Relaxed structures from a DFT study of the reaction O-Si(OEt)3* + H2O → O-Si(OH)(OEt)2* + EtOH (co-reactant's ligand exchange; following O-H* + Si(OEt)4 → O-Si(OEt)3* + EtOH; the grafted Si is bonded to one O of the surface) on α-cristobalite SiO2(101) with 4.9 single silanols per nm²

They can include metastable forms and reference structures, such as a clean host or a free molecule. Learned potentials proposed many of the starting structures, and made any amorphous part.

A slab (C6H30O67Si33), relaxed in r2SCAN+rVV10 with the first 40 atoms held:
136
Lattice="12.8567 0 0 -2.0524 12.6918 0 0 0 25" pbc="T T F"
H 7.08 2.814 6
H 3.353 5.987 6
H -0.375 9.16 6
H 8.755 12.333 6
H 1.73 0.184 6.474
H 10.859 3.357 6.474
H 7.132 6.53 6.474
H 3.405 9.703 6.474
O 5.86 1.102 7.332
O 2.133 4.275 7.332
O 11.262 7.448 7.332
O 7.535 10.621 7.332
Si 6.589 2.542 7.355
Si 2.862 5.715 7.355
Si -0.866 8.888 7.355
Si 8.264 12.061 7.355
Si 2.254 0.295 7.843
O 9.267 0.518 7.774
Si 11.383 3.467 7.843
O 5.539 3.691 7.774
Si 7.656 6.64 7.843
O 1.812 6.864 7.774
Si 3.929 9.813 7.843
O 10.941 10.037 7.774
O 0 2.816 7.898
O 9.129 5.989 7.898
O 5.402 9.162 7.898
O 1.675 12.335 7.898
Si 5.232 0.017 8.345
O 2.383 1.84 8.29
Si 1.505 3.19 8.345
O 11.512 5.013 8.29
Si 10.634 6.363 8.345
O 7.785 8.186 8.29
Si 6.907 9.536 8.345
O 4.058 11.358 8.29
O 7.806 2.577 8.414
O 4.078 5.75 8.414
O 0.351 8.923 8.414
O 9.481 12.096 8.414
Si 9.11 1.722 8.85
Si 10.773 11.238 8.845
O 10.408 2.681 8.862
Si 5.377 4.889 8.853
O 6.679 5.847 8.864
Si 1.65 8.065 8.854
O 2.952 9.021 8.865
O -0.773 12.185 8.867
O 5.25 0.626 9.846
O 1.528 3.845 9.813
O 10.682 7.01 9.819
O 6.919 10.168 9.83
O 5.189 4.292 10.343
O 10.5 10.665 10.329
O 8.959 1.156 10.353
O 1.463 7.503 10.361
O 0.157 2.119 11.235
O 9.211 5.335 11.196
Si 4.62 0.378 11.312
Si 0.889 3.565 11.26
Si 10.004 6.745 11.251
O 5.472 8.523 11.27
Si 6.271 9.934 11.288
O 1.759 11.661 11.277
O -0.165 4.738 11.615
O 8.982 7.944 11.588
O 3.612 1.59 11.675
O 5.285 11.152 11.654
Si 11.04 10.826 11.841
Si 9.446 1.382 11.882
Si 5.682 4.508 11.872
Si 1.932 7.679 11.901
O -0.352 10.156 11.93
O 10.916 0.769 12.145
O 7.16 3.905 12.108
O 3.407 7.079 12.143
O 5.795 6.08 12.214
O 9.566 2.951 12.254
Si 8.7 4.306 12.345
O 2.016 9.237 12.338
Si 1.146 10.597 12.327
O -1.647 12.376 12.265
O 5.771 0.356 12.446
Si 12.476 1.094 12.379
O 2.067 3.626 12.359
O 11.154 6.743 12.39
Si 4.959 7.451 12.376
O 7.449 9.919 12.397
Si -0.387 5.873 12.75
Si 8.76 9.05 12.749
O 8.379 0.636 12.824
Si 3.364 2.751 12.782
O 4.654 3.73 12.849
O 0.887 6.867 12.837
O 10.034 10.047 12.841
Si 5.1 12.274 12.818
O -0.116 1.772 13.838
O 8.904 5.028 13.799
O 1.141 11.277 13.787
O 5.157 8.058 13.868
H 0.812 1.797 14.124
H 6.06 8.258 14.145
O 2.935 2.134 14.214
H 9.802 4.978 14.156
O -0.732 5.165 14.177
H 8.661 7.357 14.205
O 8.462 8.302 14.165
H -0.378 4.281 14.324
O 5.08 11.657 14.3
H 4.377 11.068 14.629
H 3.475 1.439 14.651
H -0.328 8.912 14.669
H 6.393 1.707 15.019
H 3.002 8.39 15.062
H -1.195 11.217 15.145
H 10.894 8.856 15.327
Si 1.682 11.343 15.307
O 4.263 0.182 15.495
C -0.929 9.115 15.559
O 2.979 10.391 15.551
H 5.158 2.694 15.823
C 5.887 1.895 15.966
C 2.928 9.005 15.959
C -0.843 10.571 15.957
O 0.497 10.941 16.322
H -0.58 8.471 16.368
H 1.966 8.82 16.444
H 5.023 8.975 16.419
C 5.228 0.635 16.472
H 3.914 12.536 16.622
H 6.631 2.235 16.688
H -1.461 10.771 16.834
C 4.075 8.731 16.897
H 4.09 7.673 17.163
H 4.701 0.812 17.414
H 3.98 9.319 17.811

A slab (C6H30O67Si33), relaxed in r2SCAN+rVV10 with the first 40 atoms held:
136
Lattice="12.8567 0 0 -2.0524 12.6918 0 0 0 25" pbc="T T F"
H 7.08 2.814 6
H 3.353 5.987 6
H -0.375 9.16 6
H 8.755 12.333 6
H 1.73 0.184 6.474
H 10.859 3.357 6.474
H 7.132 6.53 6.474
H 3.405 9.703 6.474
O 5.86 1.102 7.332
O 2.133 4.275 7.332
O 11.262 7.448 7.332
O 7.535 10.621 7.332
Si 6.589 2.542 7.355
Si 2.862 5.715 7.355
Si -0.866 8.888 7.355
Si 8.264 12.061 7.355
Si 2.254 0.295 7.843
O 9.267 0.518 7.774
Si 11.383 3.467 7.843
O 5.539 3.691 7.774
Si 7.656 6.64 7.843
O 1.812 6.864 7.774
Si 3.929 9.813 7.843
O 10.941 10.037 7.774
O 0 2.816 7.898
O 9.129 5.989 7.898
O 5.402 9.162 7.898
O 1.675 12.335 7.898
Si 5.232 0.017 8.345
O 2.383 1.84 8.29
Si 1.505 3.19 8.345
O 11.512 5.013 8.29
Si 10.634 6.363 8.345
O 7.785 8.186 8.29
Si 6.907 9.536 8.345
O 4.058 11.358 8.29
O 7.806 2.577 8.414
O 4.078 5.75 8.414
O 0.351 8.923 8.414
O 9.481 12.096 8.414
Si 9.11 1.722 8.849
Si 10.773 11.238 8.845
O 10.408 2.681 8.862
Si 5.377 4.89 8.853
O 6.679 5.847 8.864
Si 1.651 8.065 8.855
O 2.952 9.021 8.865
O -0.773 12.185 8.867
O 5.247 0.621 9.848
O 1.533 3.848 9.812
O 10.678 7.011 9.82
O 6.919 10.169 9.829
O 5.191 4.292 10.344
O 10.5 10.665 10.329
O 8.957 1.154 10.351
O 1.466 7.504 10.362
O 0.16 2.12 11.224
O 9.208 5.337 11.199
Si 4.623 0.381 11.318
Si 0.891 3.567 11.256
Si 10.003 6.746 11.253
O 5.474 8.527 11.274
Si 6.274 9.938 11.288
O 1.761 11.665 11.301
O -0.166 4.739 11.607
O 8.982 7.945 11.597
O 5.286 11.157 11.649
O 3.617 1.595 11.678
Si 11.043 10.827 11.839
Si 9.448 1.382 11.878
Si 5.683 4.511 11.872
Si 1.934 7.679 11.903
O -0.351 10.156 11.927
O 10.92 0.77 12.137
O 7.16 3.904 12.112
O 3.41 7.081 12.145
O 9.569 2.951 12.248
O 5.799 6.083 12.211
Si 8.701 4.305 12.347
O 2.016 9.235 12.343
Si 1.143 10.593 12.34
O -1.644 12.379 12.258
O 5.779 0.364 12.447
Si 12.479 1.097 12.369
O 2.065 3.627 12.358
O 11.156 6.742 12.389
Si 4.962 7.453 12.379
O 7.454 9.93 12.394
Si -0.386 5.87 12.745
O 8.386 0.637 12.825
Si 3.364 2.757 12.783
O 0.889 6.863 12.837
Si 8.76 9.057 12.752
O 10.039 10.047 12.842
Si 5.106 12.276 12.817
O 4.653 3.738 12.851
O -0.115 1.782 13.825
O 8.909 5.018 13.804
O 1.117 11.255 13.81
O 5.162 8.057 13.872
H 0.811 1.805 14.117
H 6.067 8.252 14.147
O 2.936 2.14 14.216
H 9.809 4.968 14.155
O -0.73 5.156 14.17
H 8.683 7.388 14.238
O 8.448 8.322 14.172
H -0.38 4.269 14.31
O 5.087 11.653 14.296
H 4.387 11.057 14.618
H 3.48 1.449 14.653
H 6.418 1.722 14.981
H -1.61 11.972 15.017
H 2.988 8.383 15.05
H -0.588 9.699 15.206
Si 1.696 11.359 15.313
O 4.294 0.192 15.479
O 2.986 10.387 15.524
H 10.099 10.809 15.681
H 5.189 2.704 15.8
C 5.921 1.906 15.934
C 2.905 9.006 15.941
C -1.821 11.334 15.876
C -0.705 10.34 16.088
C 5.271 0.644 16.445
H 1.93 8.836 16.408
H 4.988 8.937 16.445
O 0.532 11.014 16.373
H 6.672 2.246 16.649
H 3.959 12.546 16.584
H 10.911 11.966 16.756
C 4.025 8.718 16.907
H -0.908 9.694 16.945
H 4.013 7.663 17.185
H 4.754 0.818 17.393
H 3.923 9.319 17.811

A slab (C6H30O67Si33), relaxed in r2SCAN+rVV10 with the first 40 atoms held:
136
Lattice="12.8567 0 0 -2.0524 12.6918 0 0 0 25" pbc="T T F"
H 7.08 2.814 6
H 3.353 5.987 6
H -0.375 9.16 6
H 8.755 12.333 6
H 1.73 0.184 6.474
H 10.859 3.357 6.474
H 7.132 6.53 6.474
H 3.405 9.703 6.474
O 5.86 1.102 7.332
O 2.133 4.275 7.332
O 11.262 7.448 7.332
O 7.535 10.621 7.332
Si 6.589 2.542 7.355
Si 2.862 5.715 7.355
Si -0.866 8.888 7.355
Si 8.264 12.061 7.355
Si 2.254 0.295 7.843
O 9.267 0.518 7.774
Si 11.383 3.467 7.843
O 5.539 3.691 7.774
Si 7.656 6.64 7.843
O 1.812 6.864 7.774
Si 3.929 9.813 7.843
O 10.941 10.037 7.774
O 0 2.816 7.898
O 9.129 5.989 7.898
O 5.402 9.162 7.898
O 1.675 12.335 7.898
Si 5.232 0.017 8.345
O 2.383 1.84 8.29
Si 1.505 3.19 8.345
O 11.512 5.013 8.29
Si 10.634 6.363 8.345
O 7.785 8.186 8.29
Si 6.907 9.536 8.345
O 4.058 11.358 8.29
O 7.806 2.577 8.414
O 4.078 5.75 8.414
O 0.351 8.923 8.414
O 9.481 12.096 8.414
Si 10.772 11.238 8.846
Si 9.109 1.721 8.851
O 10.408 2.679 8.862
Si 5.378 4.89 8.851
O 6.679 5.847 8.864
Si 1.651 8.066 8.855
O 2.953 9.022 8.864
O -0.773 12.184 8.868
O 5.249 0.626 9.844
O 1.531 3.843 9.815
O 10.678 7.006 9.822
O 6.919 10.177 9.825
O 5.191 4.289 10.34
O 10.495 10.664 10.329
O 8.953 1.153 10.354
O 1.473 7.509 10.364
O 0.159 2.114 11.232
O 9.225 5.325 11.21
Si 4.623 0.381 11.312
Si 0.89 3.56 11.26
Si 10.01 6.739 11.259
O 5.497 8.517 11.264
Si 6.281 9.935 11.286
O 1.768 11.661 11.291
O -0.165 4.732 11.614
O 8.987 7.935 11.604
O 3.614 1.592 11.671
O 5.278 11.138 11.658
Si 11.045 10.819 11.838
Si 9.445 1.366 11.884
Si 5.689 4.506 11.867
Si 1.945 7.684 11.904
O -0.346 10.152 11.91
O 10.918 0.755 12.135
O 7.165 3.896 12.101
O 3.425 7.094 12.145
O 5.808 6.076 12.208
O 9.565 2.933 12.264
Si 1.142 10.598 12.335
O -1.642 12.37 12.262
O 5.783 0.366 12.436
Si 12.476 1.084 12.37
O 2.064 3.62 12.364
Si 8.704 4.293 12.352
O 11.168 6.742 12.391
Si 4.982 7.451 12.375
O 2.018 9.24 12.352
O 7.467 9.937 12.385
Si -0.374 5.87 12.748
O 8.389 0.608 12.832
Si 3.369 2.754 12.778
O 4.657 3.736 12.844
O 0.905 6.857 12.832
Si 8.764 9.054 12.755
O 10.049 10.037 12.845
Si 5.095 12.263 12.819
O -0.123 1.761 13.833
O 8.901 5.003 13.811
O 1.105 11.279 13.795
O 5.19 8.059 13.864
H 0.804 1.789 14.121
H 6.093 8.251 14.149
O 2.963 2.132 14.215
H 9.797 4.954 14.171
O -0.709 5.163 14.179
O 8.427 8.324 14.17
H -0.361 4.274 14.317
H 8.683 7.398 14.255
O 5.054 11.639 14.301
H 3.545 1.446 14.619
H 4.34 11.068 14.62
H 3.126 8.511 14.84
H 6.582 1.719 15.07
H 0.628 8.686 15.147
H -1.091 11.949 15.054
O 4.411 0.208 15.35
Si 1.642 11.428 15.312
H 5.273 2.717 15.728
O 2.8 10.356 15.67
C 2.696 8.913 15.756
C 5.982 1.921 15.958
H 1.321 7.308 15.988
C 1.291 8.399 15.967
C -0.901 11.854 16.129
O 0.411 11.314 16.347
C 5.274 0.669 16.413
H 1.705 1.227 16.429
H -1.609 11.123 16.525
H 3.346 8.619 16.582
H 3.938 12.569 16.642
H -0.013 0.881 16.668
H 6.648 2.274 16.747
C 0.996 0.495 16.825
H 0.861 8.76 16.901
H 4.661 0.857 17.3
H 1.17 0.39 17.897

A slab (C6H30O67Si33), relaxed in r2SCAN+rVV10 with the first 40 atoms held:
136
Lattice="12.8567 0 0 -2.0524 12.6918 0 0 0 25" pbc="T T F"
H 7.08 2.814 6
H 3.353 5.987 6
H -0.375 9.16 6
H 8.755 12.333 6
H 1.73 0.184 6.474
H 10.859 3.357 6.474
H 7.132 6.53 6.474
H 3.405 9.703 6.474
O 5.86 1.102 7.332
O 2.133 4.275 7.332
O 11.262 7.448 7.332
O 7.535 10.621 7.332
Si 6.589 2.542 7.355
Si 2.862 5.715 7.355
Si -0.866 8.888 7.355
Si 8.264 12.061 7.355
Si 2.254 0.294 7.843
O 9.266 0.518 7.774
Si 11.383 3.467 7.843
O 5.539 3.691 7.774
Si 7.656 6.64 7.843
O 1.812 6.864 7.774
Si 3.929 9.813 7.843
O 10.942 10.037 7.774
O 0 2.816 7.898
O 9.129 5.989 7.898
O 5.402 9.162 7.898
O 1.675 12.335 7.898
Si 5.232 0.017 8.345
O 2.383 1.84 8.29
Si 1.505 3.19 8.345
O 11.512 5.013 8.29
Si 10.634 6.363 8.345
O 7.785 8.186 8.29
Si 6.907 9.536 8.345
O 4.058 11.358 8.29
O 7.806 2.577 8.414
O 4.078 5.75 8.414
O 0.351 8.923 8.414
O 9.48 12.096 8.414
Si 10.773 11.238 8.845
Si 9.11 1.721 8.851
O 10.408 2.68 8.862
Si 5.377 4.89 8.853
O 6.679 5.846 8.864
Si 1.65 8.065 8.854
O 2.952 9.021 8.864
O -0.774 12.185 8.867
O 5.253 0.628 9.844
O 1.526 3.844 9.815
O 10.68 7.01 9.82
O 6.919 10.17 9.829
O 5.188 4.295 10.344
O 10.499 10.66 10.327
O 8.959 1.153 10.353
O 1.466 7.501 10.36
O 0.162 2.121 11.245
O 9.222 5.331 11.202
Si 4.626 0.379 11.312
Si 0.895 3.566 11.266
Si 10.009 6.743 11.255
O 5.49 8.518 11.275
Si 6.279 9.934 11.29
O 1.767 11.661 11.275
O -0.156 4.74 11.626
O 8.985 7.939 11.597
O 3.617 1.588 11.677
O 5.286 11.145 11.659
Si 11.05 10.82 11.834
Si 9.453 1.374 11.881
Si 5.689 4.505 11.871
Si 1.943 7.68 11.897
O -0.343 10.149 11.915
O 10.923 0.759 12.138
O 7.168 3.898 12.095
O 3.418 7.077 12.134
O 5.806 6.075 12.22
O 9.574 2.943 12.253
Si 8.706 4.297 12.345
O 2.03 9.238 12.33
Si 1.153 10.593 12.319
O -1.636 12.37 12.253
O 5.779 0.358 12.444
Si 12.482 1.084 12.379
O 2.077 3.626 12.361
O 11.163 6.747 12.39
Si 4.969 7.447 12.378
O 7.463 9.929 12.393
O 8.388 0.628 12.825
Si 3.372 2.75 12.784
Si -0.377 5.881 12.755
O 0.899 6.873 12.838
Si 8.767 9.053 12.751
O 10.048 10.042 12.841
Si 5.105 12.271 12.821
O 4.665 3.726 12.851
O -0.113 1.743 13.846
O 8.901 5.011 13.803
O 1.136 11.271 13.782
O 5.157 8.054 13.872
H 0.814 1.773 14.13
O 2.947 2.133 14.217
H 9.793 4.949 14.172
O -0.725 5.19 14.189
H 8.678 7.379 14.228
H 6.057 8.258 14.154
O 8.458 8.317 14.171
O 5.08 11.657 14.304
H -0.323 4.334 14.374
H 3.49 1.436 14.647
H 4.381 11.062 14.628
H -0.455 8.898 14.781
H 6.43 1.713 15.101
H 3.034 8.371 15.063
H -1.163 11.275 15.116
Si 1.686 11.337 15.297
H 10.769 8.98 15.448
O 4.287 0.172 15.473
O 2.972 10.373 15.54
C -1.037 9.19 15.659
H 5.154 2.68 15.865
C 5.882 1.885 16.029
C 2.91 8.989 15.953
C -0.859 10.659 15.969
O 0.503 10.954 16.321
H 1.928 8.798 16.39
C 5.212 0.615 16.492
H -0.722 8.577 16.506
H 4.982 8.968 16.509
H 3.897 12.518 16.657
H 6.592 2.221 16.786
H -1.466 10.953 16.827
C 4.013 8.729 16.947
H 4.017 7.675 17.23
H 4.65 0.774 17.417
H 3.875 9.331 17.846

A slab (C6H30O67Si33), relaxed in r2SCAN+rVV10 with the first 40 atoms held:
136
Lattice="12.8567 0 0 -2.0524 12.6918 0 0 0 27.5" pbc="T T F"
H 7.08 2.814 6
H 3.353 5.987 6
H -0.375 9.16 6
H 8.755 12.333 6
H 1.73 0.184 6.474
H 10.859 3.357 6.474
H 7.132 6.53 6.474
H 3.405 9.703 6.474
O 5.86 1.102 7.332
O 2.133 4.275 7.332
O 11.262 7.448 7.332
O 7.535 10.621 7.332
Si 6.589 2.542 7.355
Si 2.862 5.715 7.355
Si -0.866 8.888 7.355
Si 8.264 12.061 7.355
Si 2.254 0.295 7.843
O 9.267 0.518 7.773
Si 11.383 3.467 7.843
O 5.539 3.691 7.773
Si 7.656 6.64 7.843
O 1.812 6.864 7.773
Si 3.929 9.813 7.843
O 10.941 10.037 7.773
O 0 2.816 7.898
O 9.129 5.989 7.898
O 5.402 9.162 7.898
O 1.675 12.335 7.898
Si 5.232 0.017 8.345
O 2.383 1.84 8.29
Si 1.505 3.19 8.345
O 11.512 5.013 8.29
Si 10.634 6.363 8.345
O 7.785 8.186 8.29
Si 6.907 9.536 8.345
O 4.058 11.358 8.29
O 7.806 2.577 8.414
O 4.078 5.75 8.414
O 0.351 8.923 8.414
O 9.481 12.096 8.414
Si 10.773 11.238 8.845
Si 9.11 1.722 8.85
O 10.408 2.681 8.862
Si 5.377 4.889 8.853
O 6.679 5.846 8.864
Si 1.65 8.065 8.854
O 2.952 9.021 8.864
O -0.773 12.185 8.867
O 5.251 0.626 9.845
O 1.527 3.845 9.814
O 10.682 7.01 9.82
O 6.918 10.169 9.83
O 5.188 4.292 10.343
O 10.5 10.663 10.329
O 8.959 1.156 10.353
O 1.464 7.502 10.36
O 0.161 2.117 11.236
O 9.216 5.331 11.196
Si 4.622 0.376 11.312
Si 0.891 3.563 11.262
Si 10.007 6.742 11.252
O 5.479 8.518 11.27
Si 6.274 9.932 11.289
O 1.763 11.658 11.275
O -0.164 4.735 11.618
O 8.983 7.939 11.591
O 3.612 1.586 11.676
O 5.285 11.146 11.658
Si 11.044 10.823 11.839
Si 9.448 1.378 11.882
Si 5.684 4.505 11.871
Si 1.936 7.677 11.9
O -0.348 10.153 11.925
O 10.919 0.765 12.142
O 7.163 3.9 12.101
O 3.411 7.077 12.138
O 5.798 6.076 12.216
O 9.569 2.947 12.257
Si 8.701 4.302 12.344
O 2.02 9.234 12.337
Si 1.149 10.594 12.324
O -1.644 12.372 12.263
O 5.774 0.355 12.445
Si 12.479 1.09 12.379
O 2.071 3.624 12.358
O 11.158 6.742 12.39
Si 4.963 7.448 12.376
O 7.455 9.92 12.396
Si 8.763 9.048 12.75
O 8.383 0.631 12.824
Si 3.366 2.748 12.783
O 4.658 3.725 12.849
Si -0.384 5.872 12.751
O 0.891 6.865 12.836
O 10.039 10.042 12.841
Si 5.102 12.271 12.821
O -0.115 1.765 13.839
O 8.9 5.024 13.798
O 1.142 11.275 13.785
O 5.157 8.056 13.868
H 0.813 1.791 14.125
H 6.059 8.259 14.146
O 2.936 2.133 14.215
H 9.794 4.971 14.161
O -0.729 5.169 14.181
H 8.66 7.358 14.208
O 8.463 8.303 14.167
H -0.367 4.288 14.334
O 5.079 11.657 14.303
H 4.375 11.071 14.634
H 3.474 1.436 14.652
H -0.324 8.89 14.681
H 6.387 1.715 15.046
H 3.015 8.39 15.066
H -1.189 11.201 15.128
H 10.894 8.843 15.332
Si 1.681 11.34 15.305
O 4.259 0.18 15.495
O 2.98 10.392 15.55
C -0.929 9.104 15.566
H 5.142 2.693 15.844
C -0.844 10.564 15.949
C 5.872 1.895 15.99
C 2.936 9.007 15.962
O 0.495 10.934 16.318
H -0.586 8.467 16.384
H 1.976 8.817 16.446
H 5.032 8.992 16.422
C 5.213 0.631 16.483
H 3.9 12.534 16.636
H 6.609 2.234 16.721
H -1.467 10.774 16.82
C 4.085 8.742 16.901
H 4.108 7.685 17.169
H 4.676 0.8 17.421
H 3.986 9.332 17.813

A slab (C6H32O68Si33), relaxed in r2SCAN+rVV10 with the first 40 atoms held:
139
Lattice="12.8567 0 0 -2.0524 12.6918 0 0 0 27.5" pbc="T T F"
H 7.08 2.814 6
H 3.353 5.987 6
H -0.375 9.16 6
H 8.755 12.333 6
H 1.73 0.184 6.474
H 10.859 3.357 6.474
H 7.132 6.53 6.474
H 3.405 9.703 6.474
O 5.86 1.102 7.332
O 2.133 4.275 7.332
O 11.262 7.448 7.332
O 7.535 10.621 7.332
Si 6.589 2.542 7.355
Si 2.862 5.715 7.355
Si -0.866 8.888 7.355
Si 8.264 12.061 7.355
Si 2.254 0.295 7.843
O 9.267 0.518 7.773
Si 11.383 3.467 7.843
O 5.539 3.691 7.773
Si 7.656 6.64 7.843
O 1.812 6.864 7.773
Si 3.929 9.813 7.843
O 10.941 10.037 7.773
O 0 2.816 7.898
O 9.129 5.989 7.898
O 5.402 9.162 7.898
O 1.675 12.335 7.898
Si 5.232 0.017 8.345
O 2.383 1.84 8.29
Si 1.505 3.19 8.345
O 11.512 5.013 8.29
Si 10.634 6.363 8.345
O 7.785 8.186 8.29
Si 6.907 9.536 8.345
O 4.058 11.358 8.29
O 7.806 2.577 8.414
O 4.078 5.75 8.414
O 0.351 8.923 8.414
O 9.481 12.096 8.414
Si 9.103 1.721 8.846
Si 5.38 4.892 8.846
O 10.409 2.672 8.864
O 6.68 5.85 8.863
Si 1.649 8.064 8.854
O 2.952 9.019 8.865
Si 10.774 11.24 8.85
O -0.771 12.184 8.867
O 5.263 0.626 9.845
O 1.546 3.797 9.838
O 10.691 7.009 9.819
O 6.929 10.167 9.83
O 8.874 1.155 10.335
O 5.207 4.297 10.335
O 10.516 10.693 10.348
O 1.456 7.495 10.358
O 9.283 5.279 11.187
O 5.48 8.499 11.24
O 1.78 11.638 11.247
Si 4.638 0.357 11.308
O 0.157 2.081 11.269
Si 0.917 3.508 11.293
Si 10.039 6.708 11.255
Si 6.284 9.905 11.283
O -0.123 4.701 11.632
O 8.99 7.881 11.608
O 3.636 1.565 11.692
O 5.287 11.109 11.665
Si 9.425 1.328 11.845
Si 5.724 4.515 11.853
Si 1.94 7.656 11.894
Si 11.038 10.831 11.87
O 10.887 0.666 11.962
O -0.344 10.179 11.96
O 7.198 3.902 12.08
O 3.419 7.056 12.111
O 5.831 6.083 12.213
O 9.583 2.886 12.256
Si 8.746 4.261 12.335
O 2.017 9.214 12.334
Si 1.171 10.589 12.314
O 5.782 0.322 12.45
Si 12.395 1.069 12.385
O 2.084 3.55 12.412
O 11.196 6.718 12.386
Si 4.967 7.439 12.355
O 7.457 9.868 12.396
O -1.685 12.362 12.374
O 8.39 0.586 12.829
Si 3.428 2.736 12.795
O 4.693 3.744 12.821
Si -0.355 5.835 12.761
O 0.915 6.838 12.847
Si 8.77 9.002 12.755
O 10.042 9.999 12.841
Si 5.105 12.233 12.825
O 12.452 1.822 13.81
O 8.946 4.984 13.788
O 5.135 8.068 13.843
O 1.229 11.294 13.764
H 9.843 4.934 14.15
H 6.034 8.259 14.136
O -0.702 5.121 14.184
H 8.656 7.318 14.214
O 8.482 8.267 14.181
O 3.2 2.134 14.28
H -0.429 4.199 14.279
O 5.071 11.614 14.309
H 0.069 1.433 14.587
H 3.794 1.432 14.624
H 4.394 10.985 14.605
H -0.035 8.812 14.666
H -1.191 11.04 14.904
H 2.872 8.289 15.112
H 11.131 8.645 15.131
H 6.599 1.527 15.256
Si 1.696 11.313 15.305
H 1.883 1.607 15.386
C -0.753 9.006 15.468
O 4.352 0.112 15.568
O 2.921 10.291 15.597
C -0.854 10.48 15.781
O 1.132 1.192 15.852
H 5.358 2.554 16.005
C 2.843 8.911 16.009
H 1.472 0.346 16.168
C 6.039 1.718 16.173
O 0.396 11.045 16.241
H -0.457 8.433 16.348
H 4.948 8.814 16.408
H 1.892 8.751 16.522
C 5.293 0.481 16.603
H -1.57 10.654 16.586
H 3.927 12.338 16.76
C 4.007 8.605 16.916
H 6.749 2.006 16.95
H 3.994 7.55 17.19
H 4.729 0.655 17.524
H 3.957 9.204 17.827

A slab (C6H32O68Si33), relaxed in r2SCAN+rVV10 with the first 40 atoms held:
139
Lattice="12.8567 0 0 -2.0524 12.6918 0 0 0 27.5" pbc="T T F"
H 7.08 2.814 6
H 3.353 5.987 6
H -0.375 9.16 6
H 8.755 12.333 6
H 1.73 0.184 6.474
H 10.859 3.357 6.474
H 7.132 6.53 6.474
H 3.405 9.703 6.474
O 5.86 1.102 7.332
O 2.133 4.275 7.332
O 11.262 7.448 7.332
O 7.535 10.621 7.332
Si 6.589 2.542 7.355
Si 2.862 5.715 7.355
Si -0.866 8.888 7.355
Si 8.264 12.061 7.355
Si 2.254 0.295 7.843
O 9.267 0.518 7.773
Si 11.383 3.467 7.843
O 5.539 3.691 7.773
Si 7.656 6.64 7.843
O 1.812 6.864 7.773
Si 3.929 9.813 7.843
O 10.941 10.037 7.773
O 0 2.816 7.898
O 9.129 5.989 7.898
O 5.402 9.162 7.898
O 1.675 12.335 7.898
Si 5.232 0.017 8.345
O 2.383 1.84 8.29
Si 1.505 3.19 8.345
O 11.512 5.013 8.29
Si 10.634 6.363 8.345
O 7.785 8.186 8.29
Si 6.907 9.536 8.345
O 4.058 11.358 8.29
O 7.806 2.577 8.414
O 4.078 5.75 8.414
O 0.351 8.923 8.414
O 9.481 12.096 8.414
Si 9.103 1.72 8.847
Si 5.38 4.892 8.846
Si 10.774 11.24 8.85
O 10.409 2.671 8.864
O 6.68 5.85 8.863
Si 1.65 8.064 8.854
O 2.953 9.019 8.865
O -0.771 12.184 8.867
O 5.266 0.639 9.839
O 1.548 3.795 9.839
O 10.685 7.006 9.822
O 6.93 10.168 9.83
O 8.872 1.15 10.336
O 5.206 4.3 10.336
O 10.516 10.691 10.347
O 1.459 7.492 10.356
O 9.292 5.27 11.199
O 5.505 8.485 11.247
O 1.788 11.636 11.215
Si 4.638 0.358 11.299
O 0.152 2.082 11.27
Si 0.918 3.506 11.295
Si 10.041 6.703 11.263
Si 6.294 9.899 11.285
O -0.114 4.705 11.633
O 8.991 7.871 11.627
O 3.63 1.555 11.697
O 5.281 11.091 11.666
Si 9.424 1.314 11.847
Si 5.726 4.508 11.854
Si 1.949 7.66 11.891
O -0.334 10.181 11.947
Si 11.046 10.83 11.866
O 10.888 0.655 11.959
O 7.201 3.893 12.073
O 3.428 7.06 12.107
O 5.832 6.073 12.229
O 9.58 2.871 12.263
Si 8.747 4.248 12.34
O 2.03 9.222 12.317
Si 1.182 10.595 12.29
O 5.785 0.32 12.438
Si 12.394 1.065 12.384
O 2.086 3.544 12.415
O 11.204 6.718 12.388
Si 4.976 7.433 12.362
O 7.472 9.88 12.392
O -1.68 12.362 12.368
O 8.391 0.563 12.831
Si 3.428 2.729 12.799
O 4.697 3.731 12.819
Si -0.344 5.839 12.762
O 0.922 6.849 12.848
Si 8.777 9.006 12.761
O 10.058 9.993 12.84
Si 5.098 12.22 12.819
O 1.254 11.319 13.729
O 12.447 1.813 13.81
O 8.942 4.962 13.798
O 5.136 8.068 13.849
H 9.835 4.907 14.165
O -0.681 5.128 14.188
H 6.031 8.262 14.155
O 8.474 8.295 14.195
O 3.2 2.138 14.288
H -0.407 4.206 14.284
H 8.682 7.355 14.258
O 5.038 11.596 14.304
H 0.069 1.43 14.591
H 3.806 1.456 14.647
H 4.379 10.936 14.561
H -1.327 11.117 14.849
H 1.592 8.607 15.102
H -0.568 9.551 15.157
H 6.587 1.561 15.264
H 3.31 8.288 15.325
Si 1.659 11.354 15.287
H 1.852 1.627 15.41
O 4.37 0.115 15.586
O 2.792 10.239 15.623
C -0.877 10.493 15.626
C 2.46 8.832 15.734
O 1.105 1.186 15.856
H 1.458 0.324 16.12
H 5.377 2.535 16.124
O 0.284 11.185 16.148
C 6.069 1.696 16.214
H 10.112 9.753 16.342
C 5.348 0.432 16.607
C 11.003 10.24 16.744
H 3.99 12.287 16.693
H 6.811 1.945 16.974
H 1.957 7.399 17.242
C 2.194 8.462 17.173
H 10.701 11.178 17.211
H -1.416 9.595 17.507
H 4.816 0.554 17.554
H 1.354 9.031 17.574
H 3.072 8.66 17.787
